Relaxed structures from a DFT study of interstitial H in amorphous InGaZnO4

They can include metastable forms and reference structures, such as a clean host or a free molecule. Learned potentials proposed many of the starting structures, and made any amorphous part.

A periodic cell (Ga24HIn24O96Zn24, charge +1), relaxed in HSE06:
169
Lattice="12.9591 0 0 0 12.9591 0 0 0 12.9591" pbc="T T T"
O 0.303 5.378 0.014
O 7.535 0.418 0.154
O 3.292 5.735 0.232
Zn 1.195 10.211 0.235
O 10.385 0.599 0.292
In 5.321 6.17 0.344
Zn 11.294 9.793 0.514
In 10.245 2.633 0.566
H 0.343 4.691 0.721
Zn 8.758 8.266 0.756
In 12.027 6.941 0.964
O 0.449 0.945 1.141
O 9.8 4.59 1.137
O 7.668 6.758 1.2
O 2.778 9.703 1.17
Zn 11.838 12.734 1.159
O 12.635 10.951 1.297
O 6.684 2.579 1.514
O 10.48 8.312 1.51
In 2.634 4.28 1.58
In 4.351 11.037 1.579
O 3.479 12.903 1.648
O 6.054 9.592 1.681
O 8.909 11.383 1.703
Ga 7.101 0.835 1.902
O 4.036 2.883 2.014
O 5.463 5.361 2.207
O 0.821 7.078 2.228
Zn 1.64 12.67 2.155
O 0.655 4.013 2.293
Ga 7.309 10.805 2.342
O 6.163 12.289 2.454
O 10.986 2.564 2.57
Ga 5.638 3.577 2.645
In 2.267 8.422 2.666
Ga 3.689 1.318 2.855
O 11.535 6.013 2.948
In 12.924 2.105 3.05
Ga 7.697 6.36 3.004
O 8.478 0.957 3.117
O 4.105 7.696 3.096
Ga 12.557 10.909 3.245
Zn 9.807 12.449 3.215
O 11.689 12.544 3.169
In 10.214 4.37 3.261
Ga 0.468 5.608 3.263
O 1.405 11.191 3.343
O 1.935 1.317 3.491
O 2.792 5.213 3.538
O 8.169 4.658 3.589
Zn 10.651 7.85 3.636
Ga 4.552 6.01 3.83
O 4.203 10.704 3.801
In 5.475 9.012 3.914
O 11.89 9.383 3.965
O 7.341 9.999 3.961
O 5.05 1.309 4.106
O 6.325 6.958 4.103
O 8.815 7.375 4.141
O 5.377 4.122 4.431
Zn 5.142 12.324 4.436
O 1.927 8.875 4.677
Ga 2.434 10.808 4.913
In 8.04 1.026 5.071
O 12.943 1.787 5.124
O 0.523 5.421 5.077
Zn 7.191 4.472 5.242
O 9.412 12.059 5.167
O 10.841 4.077 5.343
Ga 1.758 1.182 5.438
O 3.032 12.61 5.379
Zn 8.127 10.656 5.531
In 2.417 4.755 5.635
O 11.298 7.221 5.619
Ga 7.456 7.66 5.553
O 4.007 6.26 5.72
O 6.726 12.437 5.726
In 12.888 8.945 5.783
In 4.88 2.545 5.908
O 2.778 2.723 5.873
Ga 11.842 5.479 5.934
O 0.647 10.935 5.936
O 7.069 2.63 6.005
O 5.934 8.73 6.038
Zn 11.433 2.33 6.174
In 3.047 8.078 6.341
O 9.566 1.467 6.537
O 7.116 6.003 6.533
O 8.627 8.919 6.486
O 3.386 10.147 6.577
Ga 10.223 8.011 6.899
Ga 9.932 12.574 6.86
O 1.16 7.909 7.138
O 1.391 0.404 7.248
O 11.343 9.422 7.211
Ga 0.15 11.941 7.327
O 4.743 1.01 7.439
Ga 5.367 6.012 7.361
In 3.368 12.143 7.421
O 4.825 4.205 7.491
Ga 6.295 12.796 7.484
O 11.546 12.837 7.597
Zn 8.099 2.392 7.687
O 2.06 5.088 7.736
O 12.181 5.468 7.737
O 4.301 7.439 8.025
In 5.321 9.417 7.998
O 8.758 11.691 7.978
O 5.294 11.458 8.123
O 12.468 2.494 8.176
O 9.637 6.873 8.208
Zn 8.134 5.665 8.349
Zn 8.543 9.773 8.364
O 7.144 0.951 8.636
Zn 1.383 1.754 8.641
Ga 3.372 4.224 8.649
In 0.817 6.575 8.627
O 8.384 3.823 8.853
Ga 12.176 4.104 8.918
O 0.074 11.122 9.04
O 6.328 6.057 9.127
Zn 11.793 9.647 9.059
O 7.002 9.068 9.2
Zn 11.625 1.017 9.255
O 2.974 2.563 9.293
O 2.705 12.313 9.364
In 4.854 1.537 9.543
Zn 8.536 12.934 9.587
O 12.305 7.817 9.697
O 9.863 1.395 9.82
O 9.912 9.319 9.84
O 4.07 9.447 9.794
O 10.784 4.36 10.11
Ga 9.367 3.127 10.23
O 3.862 5.213 10.182
In 10.344 7.106 10.164
In 3.97 7.436 10.156
Ga 1.103 12.046 10.231
O 0.395 4.754 10.262
O 0.365 0.817 10.439
Zn 5.925 4.643 10.378
Zn 7.04 7.569 10.392
O 1.926 7.042 10.493
O 5.91 2.785 10.724
In 3.839 11.205 10.809
O 4.988 12.93 10.78
O 8.539 6.499 10.949
O 8.185 11.821 11.144
Zn 0.477 8.005 11.244
Ga 9.02 10.15 11.208
In 2.2 5.053 11.525
Ga 11.966 4.752 11.634
O 1.815 11.19 11.659
O 5.417 7.597 11.76
Zn 6.361 12.409 11.922
O 8.769 3.205 11.972
O 11.063 6.339 12.042
O 7.936 9.098 12.234
In 0.667 1.906 12.267
O 11.89 3.025 12.283
O 6.523 4.839 12.306
O 10.285 10.894 12.316
Zn 6.767 2.797 12.456
O 5.105 10.946 12.509
O 2.11 3.273 12.594
In 8.55 5.341 12.665
Zn 6.017 9.26 12.652
O 12.871 8.666 12.844
Ga 9.11 12.291 12.941

A periodic cell (Ga24HIn24O96Zn24, charge +1), relaxed in r2SCAN:
169
Lattice="12.9591 0 0 0 12.9591 0 0 0 12.9591" pbc="T T T"
O 7.609 0.362 0.163
Zn 1.198 10.169 0.236
O 10.419 0.616 0.336
O 3.336 5.719 0.295
In 5.353 6.188 0.402
In 10.102 2.637 0.507
Zn 11.3 9.787 0.526
Zn 8.784 8.197 0.784
In 12.092 6.899 0.932
O 0.523 0.906 1.125
O 7.555 6.782 1.106
Zn 11.905 12.715 1.101
O 2.817 9.726 1.178
O 9.442 4.433 1.278
O 12.636 10.948 1.326
O 6.685 2.527 1.482
O 10.508 8.301 1.489
O 3.605 0.004 1.649
In 2.611 4.191 1.55
In 4.42 11.056 1.602
O 6.119 9.587 1.705
O 9.01 11.361 1.734
Ga 7.165 0.818 1.901
O 4.167 2.991 2.124
H 11.829 3.562 2.076
Zn 1.77 12.645 2.101
O 0.905 7.021 2.188
O 5.608 5.447 2.336
O 11.221 2.873 2.44
O 0.704 3.85 2.365
Ga 7.404 10.781 2.378
O 6.265 12.271 2.515
In 2.318 8.387 2.649
Ga 5.876 3.626 2.766
O 11.661 5.88 2.799
Ga 3.794 1.386 2.87
Ga 7.515 6.196 2.904
O 8.591 1.012 3.087
In 0.046 1.904 3.1
O 4.163 7.644 3.131
Ga 0.557 5.517 3.219
Zn 9.874 12.443 3.226
O 11.769 12.664 3.162
In 9.96 4.637 3.336
Ga 12.591 10.952 3.263
O 1.444 11.233 3.343
O 2.037 1.266 3.526
O 7.744 4.358 3.547
O 2.722 5.209 3.543
Zn 10.731 7.766 3.502
O 9.165 6.625 3.662
O 4.233 10.699 3.817
Ga 4.465 5.941 3.884
In 5.529 9.012 3.886
O 11.868 9.401 3.915
O 7.448 9.922 3.976
O 5.134 1.307 4.157
O 6.521 7.089 4.208
O 5.244 4.167 4.531
Zn 5.121 12.324 4.483
O 1.933 8.883 4.657
Ga 2.427 10.803 4.933
In 8.004 1.056 5.029
O 0.488 5.392 5.059
O 9.437 12.042 5.131
O 12.938 1.711 5.165
O 10.751 4.065 5.296
Zn 7.071 4.505 5.358
O 3.064 12.591 5.413
Ga 1.773 1.126 5.474
O 11.25 7.204 5.529
Zn 8.107 10.686 5.559
In 2.364 4.713 5.657
In 12.841 8.915 5.745
O 6.743 12.405 5.729
O 3.969 6.244 5.755
Ga 7.189 7.667 5.848
O 2.733 2.679 5.938
Ga 11.801 5.454 5.878
O 0.569 10.933 5.88
In 4.841 2.536 5.963
O 7.034 2.625 6.034
O 5.745 8.801 6.097
Zn 11.409 2.338 6.162
In 3.017 8.083 6.347
O 8.571 8.815 6.391
O 9.555 1.455 6.518
O 3.286 10.166 6.643
O 6.99 5.978 6.663
Ga 9.921 12.564 6.834
Ga 10.187 7.936 6.864
O 1.099 7.884 7.11
O 11.301 9.349 7.232
O 1.363 0.341 7.277
Ga 0.122 11.867 7.346
O 4.74 0.986 7.46
Ga 5.229 5.955 7.473
In 3.345 12.148 7.482
Ga 6.307 12.775 7.493
O 4.76 4.141 7.574
Zn 8.09 2.382 7.68
O 2.025 5.045 7.736
O 12.126 5.455 7.683
O 11.507 12.745 7.652
O 8.702 11.648 7.906
O 12.395 2.449 8.098
O 4.207 7.444 8.057
In 5.23 9.44 8.08
O 9.575 6.828 8.168
O 5.283 11.475 8.18
Zn 8.566 9.745 8.357
Zn 8.035 5.695 8.547
O 7.156 0.938 8.642
Zn 1.316 1.719 8.648
In 0.79 6.539 8.621
Ga 3.277 4.162 8.716
O 8.354 3.821 8.828
Ga 12.144 4.072 8.854
O 7.007 9.006 9.116
Zn 11.839 9.527 9.083
O 0.104 11.033 9.057
Zn 11.591 0.987 9.24
O 6.169 6.076 9.207
O 2.91 2.485 9.324
O 2.694 12.333 9.435
In 4.833 1.521 9.563
Zn 8.532 12.907 9.576
O 9.843 1.384 9.821
O 12.262 7.692 9.781
O 9.917 9.276 9.822
O 4.073 9.456 9.887
O 10.775 4.379 10.084
In 10.302 7.019 10.146
Ga 9.35 3.134 10.189
O 0.409 4.622 10.152
O 3.814 5.151 10.227
In 3.984 7.408 10.193
Ga 1.074 12.03 10.264
O 0.297 0.809 10.431
Zn 5.833 4.632 10.441
O 1.947 7.049 10.399
Zn 6.999 7.624 10.437
O 5.906 2.768 10.738
O 8.431 6.378 10.735
O 5.007 12.934 10.833
In 3.825 11.227 10.895
O 8.204 11.781 11.114
Ga 9.065 10.123 11.204
Zn 0.468 7.704 11.389
Ga 11.99 4.799 11.604
In 2.152 5.104 11.569
O 5.429 7.617 11.79
O 1.804 11.286 11.754
O 8.729 3.217 11.914
Zn 6.414 12.406 11.915
O 10.729 6.165 12.185
O 7.987 9.021 12.203
In 0.62 1.949 12.26
O 6.505 4.831 12.326
O 10.33 10.908 12.3
O 11.868 3.127 12.39
Zn 6.71 2.823 12.481
O 0.34 5.856 12.473
O 5.17 10.944 12.543
O 2.109 3.273 12.585
In 8.578 5.371 12.595
Zn 6.071 9.253 12.682
O 12.849 8.707 12.828
Ga 9.168 12.267 12.954

A periodic cell (Ga24HIn24O96Zn24, charge +1), relaxed in HSE06:
169
Lattice="12.9591 0 0 0 12.9591 0 0 0 12.9591" pbc="T T T"
Ga 9.155 12.274 0.013
O 7.588 0.359 0.172
Zn 1.208 10.16 0.231
O 3.353 5.697 0.275
O 10.403 0.622 0.361
In 5.363 6.168 0.383
In 10.127 2.64 0.491
Zn 11.325 9.79 0.511
Zn 8.796 8.184 0.784
In 12.117 6.905 0.923
O 0.514 0.923 1.139
O 7.568 6.764 1.097
Zn 11.899 12.726 1.134
O 2.806 9.731 1.214
O 9.456 4.42 1.263
O 12.651 10.952 1.322
O 6.673 2.529 1.49
In 2.628 4.192 1.534
O 10.532 8.296 1.465
In 4.405 11.056 1.609
O 6.096 9.602 1.715
O 8.974 11.37 1.742
O 3.594 12.957 1.666
Ga 7.159 0.824 1.909
O 4.165 2.994 2.12
H 11.839 3.58 2.056
Zn 1.76 12.657 2.132
O 0.919 7.035 2.189
O 0.729 3.867 2.342
O 5.595 5.464 2.327
O 11.248 2.888 2.423
Ga 7.371 10.798 2.386
O 6.244 12.287 2.517
In 2.324 8.391 2.673
Ga 5.873 3.646 2.754
O 11.683 5.88 2.772
Ga 3.795 1.392 2.869
Ga 7.522 6.207 2.9
O 8.562 1.003 3.114
In 0.078 1.956 3.096
Ga 0.578 5.524 3.207
O 4.158 7.654 3.169
Zn 9.851 12.435 3.241
O 11.742 12.625 3.166
In 9.971 4.654 3.311
Ga 12.586 10.94 3.256
O 1.427 11.246 3.372
O 2.041 1.28 3.528
O 7.745 4.38 3.531
O 2.721 5.206 3.538
Zn 10.754 7.764 3.487
O 9.186 6.624 3.623
O 4.231 10.7 3.823
Ga 4.452 5.941 3.882
In 5.521 9.019 3.901
O 11.885 9.391 3.927
O 7.419 9.945 3.982
O 5.107 1.31 4.173
O 6.546 7.114 4.199
O 5.242 4.172 4.52
Zn 5.124 12.325 4.481
O 1.932 8.885 4.667
Ga 2.417 10.801 4.947
In 7.997 1.051 5.047
O 0.494 5.374 5.042
O 12.943 1.716 5.144
O 9.431 12.031 5.148
O 10.76 4.071 5.265
Zn 7.065 4.502 5.342
O 3.049 12.588 5.428
Ga 1.776 1.133 5.476
O 11.252 7.193 5.531
Zn 8.115 10.672 5.562
In 2.365 4.722 5.657
O 6.74 12.425 5.741
O 3.955 6.251 5.754
Ga 7.185 7.67 5.849
In 12.843 8.92 5.758
O 2.736 2.693 5.926
Ga 11.812 5.449 5.863
O 0.578 10.917 5.918
In 4.836 2.54 5.962
O 7.024 2.625 6.03
Zn 11.406 2.337 6.14
O 5.75 8.803 6.105
In 3.014 8.085 6.356
O 8.578 8.797 6.393
O 9.55 1.448 6.509
O 3.282 10.158 6.646
O 6.987 5.981 6.652
Ga 9.919 12.562 6.839
Ga 10.193 7.918 6.864
O 1.1 7.869 7.102
O 11.304 9.325 7.238
O 1.361 0.349 7.278
Ga 0.123 11.879 7.356
O 4.729 1.001 7.479
Ga 5.24 5.957 7.477
In 3.339 12.139 7.48
Ga 6.281 12.793 7.494
O 4.749 4.153 7.562
O 11.512 12.758 7.636
Zn 8.077 2.373 7.681
O 2.021 5.048 7.73
O 12.133 5.443 7.667
O 8.737 11.629 7.922
O 12.397 2.454 8.106
O 4.222 7.444 8.06
In 5.24 9.439 8.082
O 5.271 11.469 8.145
O 9.58 6.834 8.187
Zn 8.576 9.728 8.37
Zn 8.051 5.677 8.539
O 7.168 0.919 8.633
In 0.783 6.535 8.611
Zn 1.313 1.722 8.651
Ga 3.275 4.171 8.706
O 8.376 3.807 8.825
Ga 12.146 4.077 8.851
O 7.003 9.002 9.116
Zn 11.832 9.53 9.085
O 0.082 11.056 9.07
Zn 11.597 0.987 9.237
O 6.19 6.055 9.2
O 2.908 2.498 9.318
O 2.689 12.315 9.424
In 4.796 1.514 9.583
Zn 8.539 12.891 9.573
O 9.851 1.371 9.832
O 12.254 7.686 9.77
O 9.914 9.277 9.854
O 4.086 9.455 9.885
O 10.788 4.352 10.086
O 0.408 4.643 10.143
Ga 9.364 3.119 10.188
O 3.807 5.16 10.216
In 10.296 7.038 10.159
In 3.969 7.418 10.188
Ga 1.075 12.033 10.267
Zn 5.817 4.621 10.442
O 1.948 7.047 10.381
Zn 6.989 7.606 10.428
O 0.308 0.809 10.454
O 5.877 2.756 10.74
O 8.444 6.392 10.761
O 5.002 12.911 10.812
In 3.817 11.217 10.889
O 8.201 11.782 11.128
Ga 9.057 10.129 11.229
Zn 0.457 7.683 11.372
Ga 11.998 4.801 11.595
In 2.154 5.104 11.56
O 1.814 11.27 11.738
O 5.414 7.607 11.787
O 8.742 3.212 11.91
Zn 6.401 12.387 11.918
O 10.746 6.164 12.169
O 7.982 9.035 12.226
In 0.623 1.951 12.275
O 6.517 4.825 12.319
O 10.315 10.915 12.322
O 11.885 3.131 12.387
Zn 6.72 2.817 12.475
O 0.35 5.856 12.466
O 5.144 10.937 12.546
O 2.101 3.277 12.572
In 8.585 5.357 12.592
Zn 6.062 9.249 12.69
O 12.863 8.702 12.814

A periodic cell (Ga24HIn24O96Zn24, charge +1), relaxed in r2SCAN:
169
Lattice="12.9591 0 0 0 12.9591 0 0 0 12.9591" pbc="T T T"
O 7.571 0.452 0.146
O 10.437 0.646 0.205
Zn 1.164 10.203 0.199
O 3.339 5.762 0.272
In 5.374 6.197 0.383
Zn 11.253 9.817 0.527
In 10.092 2.611 0.692
H 12.556 3.642 0.671
Zn 8.744 8.28 0.808
In 12.024 6.952 0.965
O 0.47 0.926 1.11
O 2.76 9.695 1.135
Zn 11.842 12.734 1.112
O 7.641 6.771 1.185
O 9.617 4.527 1.263
O 12.618 10.97 1.301
O 6.638 2.566 1.505
O 10.465 8.34 1.547
In 2.535 4.313 1.566
In 4.356 11.023 1.558
O 3.484 12.909 1.616
O 6.089 9.574 1.651
O 8.949 11.409 1.679
Ga 7.072 0.83 1.895
O 3.981 2.925 2.021
Zn 1.649 12.623 2.115
O 0.804 7.033 2.237
O 0.551 3.961 2.266
O 5.554 5.361 2.253
Ga 7.346 10.799 2.312
O 6.168 12.264 2.433
O 10.934 2.534 2.646
In 2.264 8.389 2.635
Ga 5.611 3.559 2.67
Ga 3.664 1.332 2.828
O 11.482 6 2.936
Ga 7.624 6.284 2.986
O 4.125 7.678 3.035
O 8.486 0.972 3.076
In 12.876 2.019 3.083
Ga 12.549 10.924 3.244
Zn 9.828 12.47 3.204
O 11.717 12.604 3.153
In 10.152 4.367 3.341
Ga 0.385 5.557 3.254
O 1.408 11.174 3.332
O 1.913 1.274 3.485
O 2.765 5.212 3.53
O 8.089 4.594 3.635
Zn 10.611 7.855 3.631
Ga 4.539 6.002 3.832
O 4.206 10.688 3.78
In 5.503 8.999 3.887
O 7.399 9.97 3.919
O 11.853 9.402 3.962
O 5.054 1.315 4.063
O 6.311 6.956 4.133
O 8.809 7.289 4.122
Zn 5.11 12.329 4.422
O 5.333 4.116 4.46
O 1.93 8.852 4.663
Ga 2.445 10.785 4.899
In 8.038 1.036 5.044
O 0.477 5.372 5.074
O 9.404 12.058 5.133
O 12.925 1.743 5.158
Zn 7.153 4.475 5.3
Ga 1.75 1.142 5.432
O 10.797 4.062 5.396
O 3.055 12.592 5.36
Ga 7.487 7.644 5.549
Zn 8.087 10.659 5.525
In 2.397 4.735 5.621
O 11.301 7.215 5.615
O 4.001 6.25 5.712
O 6.713 12.42 5.692
In 12.883 8.919 5.762
In 4.86 2.535 5.907
O 2.747 2.689 5.886
O 0.653 10.916 5.92
O 7.059 2.617 6.019
Ga 11.815 5.464 5.97
O 5.997 8.786 6.019
Zn 11.424 2.317 6.194
In 3.028 8.058 6.351
O 9.568 1.456 6.539
O 8.666 8.923 6.46
O 7.123 6.005 6.56
O 3.402 10.137 6.573
Ga 9.922 12.557 6.836
Ga 10.244 8.011 6.917
O 1.132 7.888 7.146
O 1.389 0.358 7.242
O 11.391 9.401 7.265
Ga 0.146 11.887 7.335
O 4.744 0.996 7.417
Ga 5.368 5.997 7.363
In 3.372 12.137 7.426
O 4.823 4.185 7.497
Ga 6.314 12.79 7.461
O 11.531 12.772 7.604
Zn 8.115 2.41 7.68
O 2.056 5.073 7.718
O 12.134 5.43 7.778
O 8.699 11.691 7.932
O 4.32 7.454 7.999
In 5.335 9.434 7.969
O 12.472 2.43 8.126
O 9.649 6.872 8.213
O 5.307 11.479 8.159
Zn 8.561 9.767 8.337
Zn 8.138 5.68 8.442
O 7.138 0.97 8.627
Zn 1.413 1.754 8.579
Ga 3.362 4.222 8.66
In 0.802 6.547 8.652
O 8.515 3.821 8.837
Ga 12.206 4.027 8.922
O 6.295 6.056 9.125
Zn 11.885 9.568 9.118
O 0.098 11.099 9.066
Zn 11.61 0.978 9.219
O 7.023 9.079 9.189
O 2.978 2.545 9.29
O 2.705 12.341 9.376
In 4.904 1.559 9.517
Zn 8.507 12.905 9.565
O 9.862 1.318 9.845
O 12.293 7.737 9.821
O 9.93 9.342 9.828
O 4.096 9.477 9.783
In 4.013 7.451 10.133
O 0.461 4.687 10.191
O 3.883 5.201 10.188
In 10.297 7.172 10.197
Ga 1.108 12.057 10.249
Ga 9.371 3.054 10.258
O 10.939 4.088 10.283
Zn 5.912 4.668 10.409
O 1.981 7.082 10.41
Zn 7.026 7.59 10.38
O 0.333 0.838 10.45
O 5.983 2.801 10.706
O 4.98 0.028 10.821
O 8.482 6.406 10.785
In 3.859 11.233 10.811
O 8.163 11.818 11.136
Ga 9.027 10.16 11.199
Zn 0.51 7.722 11.433
In 2.213 5.142 11.542
Ga 12.058 4.888 11.632
O 1.837 11.311 11.732
O 5.45 7.608 11.75
Zn 6.37 12.454 11.929
O 8.786 3.189 11.995
In 0.794 1.851 12.245
O 10.783 6.218 12.165
O 7.978 9.045 12.206
O 6.558 4.856 12.309
O 10.301 10.933 12.29
Zn 6.759 2.835 12.473
O 0.39 5.905 12.542
O 5.145 10.956 12.5
O 2.102 3.326 12.588
In 8.624 5.38 12.624
Zn 6.051 9.267 12.624
O 12.111 3.314 12.799
O 12.802 8.729 12.836
Ga 9.132 12.323 12.911

A periodic cell (Ga24HIn24O96Zn24, charge +1), relaxed in HSE06:
169
Lattice="12.9591 0 0 0 12.9591 0 0 0 12.9591" pbc="T T T"
O 7.547 0.455 0.151
O 10.418 0.647 0.229
Zn 1.175 10.191 0.195
O 3.345 5.742 0.25
In 5.372 6.17 0.358
Zn 11.278 9.819 0.515
In 10.118 2.615 0.678
H 12.569 3.649 0.66
Zn 8.755 8.271 0.802
In 12.043 6.96 0.954
O 0.463 0.936 1.117
Zn 11.838 12.739 1.132
O 9.62 4.508 1.249
O 7.662 6.758 1.188
O 2.746 9.699 1.175
O 12.636 10.971 1.302
O 6.623 2.569 1.513
O 10.485 8.333 1.527
In 2.545 4.319 1.555
In 4.338 11.022 1.567
O 3.47 12.901 1.63
O 6.06 9.592 1.662
O 8.907 11.421 1.685
Ga 7.07 0.84 1.902
O 3.967 2.919 2.009
Zn 1.637 12.63 2.14
O 5.522 5.368 2.235
O 0.81 7.041 2.237
O 0.573 3.971 2.256
Ga 7.309 10.816 2.319
O 6.15 12.286 2.435
O 10.964 2.549 2.626
Ga 5.585 3.571 2.652
In 2.263 8.388 2.659
Ga 3.658 1.333 2.825
O 11.492 5.995 2.916
Ga 7.65 6.314 2.992
O 8.467 0.975 3.098
In 12.898 2.053 3.082
O 4.113 7.695 3.078
O 11.685 12.569 3.149
Ga 0.394 5.562 3.242
Ga 12.541 10.915 3.241
Zn 9.8 12.458 3.214
In 10.172 4.364 3.322
O 1.387 11.193 3.366
O 1.913 1.284 3.487
O 2.775 5.209 3.522
O 8.132 4.638 3.642
Zn 10.626 7.852 3.626
Ga 4.54 6.011 3.828
O 4.201 10.693 3.788
In 5.491 9.009 3.906
O 7.363 9.996 3.926
O 11.865 9.397 3.978
O 5.024 1.32 4.074
O 6.314 6.959 4.12
O 8.803 7.343 4.116
O 5.339 4.114 4.443
Zn 5.114 12.333 4.421
O 1.922 8.856 4.672
Ga 2.437 10.784 4.911
In 8.032 1.034 5.058
O 12.934 1.743 5.143
O 0.489 5.365 5.058
O 9.399 12.05 5.148
Zn 7.152 4.472 5.276
Ga 1.756 1.149 5.433
O 10.823 4.06 5.372
O 3.043 12.59 5.377
Ga 7.48 7.646 5.546
Zn 8.114 10.634 5.52
In 2.404 4.744 5.612
O 11.3 7.201 5.617
O 3.99 6.258 5.708
O 6.711 12.447 5.699
In 12.883 8.926 5.777
In 4.859 2.539 5.902
O 2.754 2.703 5.872
O 7.054 2.619 6.015
Ga 11.833 5.458 5.958
O 5.998 8.779 6.022
O 0.663 10.901 5.961
Zn 11.426 2.31 6.179
In 3.025 8.058 6.353
O 9.562 1.45 6.529
O 7.121 6.007 6.548
O 8.67 8.907 6.472
O 3.396 10.125 6.574
Ga 9.921 12.558 6.841
Ga 10.247 7.989 6.917
O 1.135 7.872 7.136
O 1.392 0.367 7.244
O 11.39 9.373 7.272
Ga 0.148 11.902 7.346
O 4.735 1.01 7.43
Ga 5.376 6 7.364
In 3.368 12.125 7.422
O 4.819 4.198 7.484
Ga 6.29 12.807 7.457
O 11.537 12.792 7.585
Zn 8.106 2.403 7.682
O 2.056 5.073 7.708
O 12.147 5.421 7.765
O 4.33 7.453 7.999
In 5.343 9.429 7.97
O 8.738 11.677 7.951
O 12.481 2.436 8.142
O 5.299 11.469 8.114
O 9.652 6.87 8.23
Zn 8.571 9.757 8.35
Zn 8.147 5.665 8.417
O 7.143 0.955 8.619
Zn 1.416 1.765 8.574
Ga 3.364 4.229 8.648
In 0.802 6.544 8.64
O 8.533 3.812 8.835
Ga 12.213 4.035 8.922
O 6.315 6.04 9.119
Zn 11.876 9.57 9.121
O 0.067 11.124 9.08
Zn 11.619 0.976 9.222
O 7.021 9.071 9.182
O 2.984 2.554 9.28
O 2.697 12.308 9.363
In 4.884 1.552 9.528
Zn 8.515 12.898 9.564
O 9.87 1.315 9.847
O 12.286 7.728 9.809
O 4.114 9.472 9.785
O 9.926 9.339 9.86
In 4.003 7.455 10.127
O 0.462 4.703 10.186
O 3.878 5.208 10.177
In 10.294 7.179 10.206
Ga 9.389 3.049 10.254
O 10.955 4.077 10.284
Ga 1.109 12.054 10.253
Zn 5.903 4.658 10.406
O 1.984 7.077 10.391
Zn 7.019 7.578 10.373
O 0.346 0.832 10.483
O 5.958 2.789 10.707
O 8.494 6.437 10.832
In 3.851 11.219 10.806
O 4.981 12.957 10.789
O 8.164 11.823 11.149
Ga 9.022 10.167 11.223
Zn 0.497 7.7 11.415
In 2.214 5.138 11.53
Ga 12.068 4.891 11.627
O 1.845 11.285 11.714
O 5.435 7.597 11.75
Zn 6.355 12.435 11.931
O 8.799 3.188 11.988
O 10.806 6.217 12.156
O 7.966 9.071 12.232
In 0.8 1.85 12.26
O 6.569 4.848 12.303
O 10.286 10.939 12.316
Zn 6.773 2.825 12.466
O 0.401 5.903 12.538
O 5.117 10.951 12.505
O 2.094 3.329 12.575
In 8.627 5.37 12.63
Zn 6.037 9.263 12.635
O 12.127 3.318 12.794
O 12.814 8.723 12.821
Ga 9.114 12.331 12.925
